Relaxed surfaces of BaNbNC (P4/nmm)

Miller indices refer to the conventional cell with roughly a = 4.1 Å, c = 8.1 Å. A slab's termination, or an adsorbate's site, needn't be the most stable one. Unless it was free, the lattice is the bulk crystal's, which may come from another functional.

A (001) slab with Ba2 beyond the crystal's formula (4 Ba, 2 C, 2 N and 2 Nb atoms), relaxed in r2SCAN:
10
Lattice="4.1222 0 0 0 4.1222 0 0 0 27.18" pbc="T T F"
Ba 1.031 1.031 8.08
Ba 3.092 3.092 10.836
C 1.031 1.031 11.036
Nb 1.031 1.031 12.935
N 3.092 1.031 13.59
N 1.031 3.092 13.59
Nb 3.092 3.092 14.245
C 3.092 3.092 16.144
Ba 1.031 1.031 16.344
Ba 3.092 3.092 19.1

A (001) slab (4 Ba, 4 C, 4 N and 4 Nb atoms), relaxed in r2SCAN:
16
Lattice="4.1222 0 0 0 4.1222 0 0 0 30.1613" pbc="T T F"
Ba 3.092 3.092 7.854
C 1.031 1.031 8.245
Nb 1.031 1.031 10.116
N 3.092 1.031 10.793
N 1.031 3.092 10.793
Nb 3.092 3.092 11.461
C 3.092 3.092 13.337
Ba 1.031 1.031 13.675
Ba 3.092 3.092 16.486
C 1.031 1.031 16.824
Nb 1.031 1.031 18.7
N 3.092 1.031 19.369
N 1.031 3.092 19.369
Nb 3.092 3.092 20.045
C 3.092 3.092 21.916
Ba 1.031 1.031 22.307

A (001) slab with Ba2 beyond the crystal's formula (10 Ba, 8 C, 8 N and 8 Nb atoms), relaxed in r2SCAN:
34
Lattice="4.1222 0 0 0 8.2445 0 0 0 35.7605" pbc="T T F"
Ba 1.031 3.093 8.187
Ba 3.092 0.911 10.789
Ba 3.092 5.272 10.79
C 1.031 3.092 10.938
C 1.031 7.214 11.132
Nb 1.031 3.092 12.863
Nb 1.031 7.214 12.995
N 3.092 3.092 13.489
N 1.031 1.064 13.567
N 1.031 5.119 13.57
N 3.092 7.213 13.642
Nb 3.092 1.045 14.248
Nb 3.092 5.138 14.252
C 3.092 1.051 16.122
C 3.092 5.132 16.127
Ba 1.031 3.09 16.495
Ba 1.031 7.216 16.485
Ba 3.092 1.033 19.266
Ba 3.092 5.151 19.276
C 1.031 3.071 19.638
C 1.031 7.235 19.633
Nb 1.031 3.077 21.512
Nb 1.031 7.229 21.509
N 1.031 5.154 22.119
N 3.092 3.058 22.193
N 3.092 7.248 22.19
N 1.031 1.03 22.272
Nb 3.092 5.153 22.766
Nb 3.092 1.03 22.897
C 3.092 5.153 24.628
C 3.092 1.03 24.822
Ba 1.031 3.211 24.971
Ba 1.031 7.095 24.97
Ba 3.092 1.029 27.574
